Relaxed surfaces of Ga2ZnGeN4 (Pmn21)

Miller indices refer to the conventional cell with roughly a = 6.4 Å, b = 5.5 Å, c = 5.2 Å. A slab's termination, or an adsorbate's site, needn't be the most stable one. Unless it was free, the lattice is the bulk crystal's, which may come from another functional.

A (110) slab (8 Ga, 4 Ge, 16 N and 4 Zn atoms), relaxed in RPBE:
32
Lattice="5.2858 0 0 0 8.5847 0 0 0 21.6889" pbc="T T F"
N 0.593 1.937 6.997
Zn 2.517 1.733 7.159
N 3.328 8.536 7.35
Ga 5.157 0.277 7.528
N 0.691 4.851 8.095
Ge 0.046 3.116 8.325
Ga 2.544 4.823 8.335
N 3.417 3.131 8.41
N 0.766 7.893 8.964
Ge 2.666 7.962 8.985
Ga 0.023 6.131 9.395
N 3.332 6.221 9.365
N 0.666 2.521 10.085
Ga 2.66 2.4 10.17
N 3.214 0.515 10.438
Zn 0.019 0.585 10.452
Zn 2.661 5.524 11.237
N 0.571 5.594 11.251
Ga 0.017 3.71 11.519
N 3.309 3.588 11.604
N 0.69 8.473 12.324
Ga 2.666 8.563 12.293
Ge 0.024 6.732 12.704
N 3.409 6.801 12.725
N 0.774 2.978 13.279
Ga 5.186 1.287 13.354
Ge 2.689 2.993 13.364
N 3.334 1.258 13.594
Ga 2.514 5.833 14.161
N 0.685 6.158 14.339
Zn 5.16 4.377 14.53
N 3.236 4.172 14.692

A (110) slab with O added as an adsorbate (8 Ga, 4 Ge, 16 N, 1 O and 4 Zn atoms), relaxed in RPBE with the first 18 atoms held:
33
Lattice="5.2858 0 0 0 8.5847 0 0 0 21.6889" pbc="T T F"
N 0.593 1.937 5.747
Zn 2.517 1.733 5.909
N 3.328 8.536 6.1
Ga 5.157 0.277 6.278
N 0.691 4.851 6.845
Ge 0.046 3.116 7.075
Ga 2.544 4.823 7.085
N 3.417 3.131 7.16
N 0.766 7.893 7.714
Ge 2.666 7.962 7.735
Ga 0.023 6.131 8.145
N 3.332 6.221 8.115
N 0.666 2.521 8.835
Ga 2.66 2.4 8.92
N 3.214 0.515 9.188
Zn 0.019 0.585 9.202
Zn 2.661 5.524 9.987
N 0.571 5.594 10.001
Ga 0.024 3.696 10.286
N 3.311 3.586 10.357
Ga 2.666 8.515 10.992
N 0.696 8.472 11.052
Ge 0.037 6.736 11.457
N 3.421 6.795 11.471
N 0.777 3.004 12.046
Ge 2.682 3.089 12.119
N 3.361 1.319 12.205
Ga 0.091 1.23 12.283
Ga 2.529 5.879 12.941
N 0.696 6.169 13.094
Zn 5.178 4.388 13.317
O 3.993 0.845 13.501
N 3.25 4.213 13.466

A (110) slab with O added as an adsorbate (8 Ga, 4 Ge, 16 N, 1 O and 4 Zn atoms), relaxed in RPBE with the first 18 atoms held:
33
Lattice="5.2858 0 0 0 8.5847 0 0 0 21.6889" pbc="T T F"
N 0.593 1.937 5.747
Zn 2.517 1.733 5.909
N 3.328 8.536 6.1
Ga 5.157 0.277 6.278
N 0.691 4.851 6.845
Ge 0.046 3.116 7.075
Ga 2.544 4.823 7.085
N 3.417 3.131 7.16
N 0.766 7.893 7.714
Ge 2.666 7.962 7.735
Ga 0.023 6.131 8.145
N 3.332 6.221 8.115
N 0.666 2.521 8.835
Ga 2.66 2.4 8.92
N 3.214 0.515 9.188
Zn 0.019 0.585 9.202
Zn 2.661 5.524 9.987
N 0.571 5.594 10.001
Ga 0.021 3.712 10.281
N 3.313 3.599 10.363
Ga 2.66 8.561 11.036
N 0.686 8.466 11.081
Ge 0.043 6.713 11.461
N 3.429 6.799 11.467
N 0.755 2.97 11.991
Ga 5.177 1.282 12.117
Ge 2.652 2.96 12.081
N 3.324 1.248 12.341
Ga 2.566 5.927 12.954
N 0.709 6.138 13.076
N 2.88 4.113 13.633
Zn 0.328 4.275 13.644
O 3.961 3.73 14.474

A (110) slab with O added as an adsorbate (8 Ga, 4 Ge, 16 N, 1 O and 4 Zn atoms), relaxed in RPBE with the first 18 atoms held:
33
Lattice="5.2858 0 0 0 8.5847 0 0 0 21.6889" pbc="T T F"
N 0.593 1.937 5.747
Zn 2.517 1.733 5.909
N 3.328 8.536 6.1
Ga 5.157 0.277 6.278
N 0.691 4.851 6.845
Ge 0.046 3.116 7.075
Ga 2.544 4.823 7.085
N 3.417 3.131 7.16
N 0.766 7.893 7.714
Ge 2.666 7.962 7.735
Ga 0.023 6.131 8.145
N 3.332 6.221 8.115
N 0.666 2.521 8.835
Ga 2.66 2.4 8.92
N 3.214 0.515 9.188
Zn 0.019 0.585 9.202
Zn 2.661 5.524 9.987
N 0.571 5.594 10.001
N 3.334 3.596 10.338
Ga 0.007 3.726 10.251
Ga 2.651 8.56 11.032
N 0.679 8.427 11.089
Ge 5.274 6.701 11.455
N 3.378 6.788 11.47
N 0.925 2.852 11.835
Ge 2.803 2.973 12.097
N 3.343 1.221 12.33
Ga 5.203 1.153 12.252
Ga 2.445 5.822 12.877
N 0.631 6.163 13.114
O 0.524 2.666 13.341
N 3.149 4.186 13.45
Zn 5.03 4.523 13.625

A (110) slab with O added as an adsorbate (8 Ga, 4 Ge, 16 N, 1 O and 4 Zn atoms), relaxed in RPBE with the first 18 atoms held:
33
Lattice="5.2858 0 0 0 8.5847 0 0 0 21.6889" pbc="T T F"
N 0.593 1.937 5.747
Zn 2.517 1.733 5.909
N 3.328 8.536 6.1
Ga 5.157 0.277 6.278
N 0.691 4.851 6.845
Ge 0.046 3.116 7.075
Ga 2.544 4.823 7.085
N 3.417 3.131 7.16
N 0.766 7.893 7.714
Ge 2.666 7.962 7.735
Ga 0.023 6.131 8.145
N 3.332 6.221 8.115
N 0.666 2.521 8.835
Ga 2.66 2.4 8.92
N 3.214 0.515 9.188
Zn 0.019 0.585 9.202
Zn 2.661 5.524 9.987
N 0.571 5.594 10.001
Ga 0.005 3.715 10.274
N 3.297 3.587 10.376
N 0.691 8.496 11.033
Ga 2.665 8.531 11.023
Ge 0.068 6.748 11.466
N 3.452 6.769 11.458
N 0.695 2.975 12.019
Ga 5.155 1.264 12.099
Ge 2.617 2.926 12.071
N 3.304 1.216 12.338
Ga 2.597 6.015 13.013
N 0.741 6.382 13.137
N 2.542 4.058 13.549
Zn 0.345 4.45 13.5
O 3.723 4.838 14.151

A (110) slab with CO added as an adsorbate (1 C, 8 Ga, 4 Ge, 16 N, 1 O and 4 Zn atoms), relaxed in RPBE with the first 18 atoms held:
34
Lattice="5.2858 0 0 0 8.5847 0 0 0 21.6889" pbc="T T F"
N 0.593 1.937 5.747
Zn 2.517 1.733 5.909
N 3.328 8.536 6.1
Ga 5.157 0.277 6.278
N 0.691 4.851 6.845
Ge 0.046 3.116 7.075
Ga 2.544 4.823 7.085
N 3.417 3.131 7.16
N 0.766 7.893 7.714
Ge 2.666 7.962 7.735
Ga 0.023 6.131 8.145
N 3.332 6.221 8.115
N 0.666 2.521 8.835
Ga 2.66 2.4 8.92
N 3.214 0.515 9.188
Zn 0.019 0.585 9.202
Zn 2.661 5.524 9.987
N 0.571 5.594 10.001
Ga 0.022 3.712 10.278
N 3.312 3.59 10.355
Ga 2.664 8.562 11.043
N 0.688 8.463 11.075
Ge 0.021 6.718 11.46
N 3.409 6.8 11.472
N 0.773 2.981 12.025
Ga 5.187 1.289 12.085
Ge 2.689 2.996 12.105
N 3.335 1.259 12.347
Ga 2.512 5.829 12.892
N 0.68 6.138 13.087
N 3.232 4.173 13.445
Zn 5.204 4.322 13.436
C 0.896 3.73 15.348
O 1.337 3.572 16.387

A (110) slab with CO added as an adsorbate (1 C, 8 Ga, 4 Ge, 16 N, 1 O and 4 Zn atoms), relaxed in RPBE with the first 18 atoms held:
34
Lattice="5.2858 0 0 0 8.5847 0 0 0 21.6889" pbc="T T F"
N 0.593 1.937 5.747
Zn 2.517 1.733 5.909
N 3.328 8.536 6.1
Ga 5.157 0.277 6.278
N 0.691 4.851 6.845
Ge 0.046 3.116 7.075
Ga 2.544 4.823 7.085
N 3.417 3.131 7.16
N 0.766 7.893 7.714
Ge 2.666 7.962 7.735
Ga 0.023 6.131 8.145
N 3.332 6.221 8.115
N 0.666 2.521 8.835
Ga 2.66 2.4 8.92
N 3.214 0.515 9.188
Zn 0.019 0.585 9.202
Zn 2.661 5.524 9.987
N 0.571 5.594 10.001
Ga 0.019 3.696 10.276
N 3.309 3.588 10.357
Ga 2.661 8.577 11.038
N 0.679 8.491 11.064
Ge 0.027 6.75 11.433
N 3.41 6.811 11.471
N 0.768 2.979 12.034
Ge 2.687 2.989 12.109
Ga 5.21 1.255 12.218
N 3.32 1.255 12.365
Ga 2.516 5.832 12.891
N 0.686 6.189 13.089
Zn 5.161 4.395 13.253
N 3.237 4.178 13.439
C 0.599 0.532 14.378
O 0.824 0.342 15.477

A (110) slab with CO added as an adsorbate (1 C, 8 Ga, 4 Ge, 16 N, 1 O and 4 Zn atoms), relaxed in RPBE with the first 18 atoms held:
34
Lattice="5.2858 0 0 0 8.5847 0 0 0 21.6889" pbc="T T F"
N 0.593 1.937 5.747
Zn 2.517 1.733 5.909
N 3.328 8.536 6.1
Ga 5.157 0.277 6.278
N 0.691 4.851 6.845
Ge 0.046 3.116 7.075
Ga 2.544 4.823 7.085
N 3.417 3.131 7.16
N 0.766 7.893 7.714
Ge 2.666 7.962 7.735
Ga 0.023 6.131 8.145
N 3.332 6.221 8.115
N 0.666 2.521 8.835
Ga 2.66 2.4 8.92
N 3.214 0.515 9.188
Zn 0.019 0.585 9.202
Zn 2.661 5.524 9.987
N 0.571 5.594 10.001
Ga 0.026 3.669 10.293
N 3.32 3.603 10.353
Ga 2.678 0.023 11.041
N 0.693 8.498 11.014
Ge 5.229 6.805 11.294
N 3.362 6.814 11.439
N 0.837 2.933 12.067
Ge 2.759 3.021 12.127
Ga 5.284 1.165 12.327
N 3.397 1.289 12.334
N 0.562 6.222 13.012
Ga 2.86 6.038 13.225
Zn 5.271 4.265 13.273
N 3.332 4.222 13.449
C 1.255 7.16 13.737
O 0.951 8.365 13.908

A (110) slab with CO added as an adsorbate (1 C, 8 Ga, 4 Ge, 16 N, 1 O and 4 Zn atoms), relaxed in RPBE with the first 18 atoms held:
34
Lattice="5.2858 0 0 0 8.5847 0 0 0 21.6889" pbc="T T F"
N 0.593 1.937 5.747
Zn 2.517 1.733 5.909
N 3.328 8.536 6.1
Ga 5.157 0.277 6.278
N 0.691 4.851 6.845
Ge 0.046 3.116 7.075
Ga 2.544 4.823 7.085
N 3.417 3.131 7.16
N 0.766 7.893 7.714
Ge 2.666 7.962 7.735
Ga 0.023 6.131 8.145
N 3.332 6.221 8.115
N 0.666 2.521 8.835
Ga 2.66 2.4 8.92
N 3.214 0.515 9.188
Zn 0.019 0.585 9.202
Zn 2.661 5.524 9.987
N 0.571 5.594 10.001
Ga 0.028 3.685 10.291
N 3.323 3.556 10.368
N 0.667 8.492 11.028
Ga 2.629 8.505 10.961
Ge 0.039 6.755 11.436
N 3.418 6.809 11.468
N 0.757 3.032 12.02
Ge 2.647 3.108 12.11
Ga 0.431 1.163 12.546
N 2.813 1.222 12.552
Ga 2.526 5.904 12.957
N 0.692 6.201 13.078
Zn 5.173 4.42 13.283
C 3.846 0.781 13.44
N 3.249 4.222 13.452
O 3.632 0.09 14.417

A (110) slab with CO added as an adsorbate (1 C, 8 Ga, 4 Ge, 16 N, 1 O and 4 Zn atoms), relaxed in RPBE with the first 18 atoms held:
34
Lattice="5.2858 0 0 0 8.5847 0 0 0 21.6889" pbc="T T F"
N 0.593 1.937 5.747
Zn 2.517 1.733 5.909
N 3.328 8.536 6.1
Ga 5.157 0.277 6.278
N 0.691 4.851 6.845
Ge 0.046 3.116 7.075
Ga 2.544 4.823 7.085
N 3.417 3.131 7.16
N 0.766 7.893 7.714
Ge 2.666 7.962 7.735
Ga 0.023 6.131 8.145
N 3.332 6.221 8.115
N 0.666 2.521 8.835
Ga 2.66 2.4 8.92
N 3.214 0.515 9.188
Zn 0.019 0.585 9.202
Zn 2.661 5.524 9.987
N 0.571 5.594 10.001
Ga 0.03 3.715 10.282
N 3.321 3.586 10.372
N 0.693 8.475 11.035
Ga 2.668 8.527 11.011
Ge 0.032 6.731 11.458
N 3.414 6.773 11.485
Ge 2.67 2.899 12.039
N 0.77 2.954 12.004
Ga 5.194 1.26 12.093
N 3.34 1.204 12.341
Ga 2.518 6.231 13.137
N 0.667 6.297 13.104
N 2.811 4.134 13.438
Zn 0.447 4.335 13.596
C 3.825 4.559 14.229
O 3.588 5.742 14.756
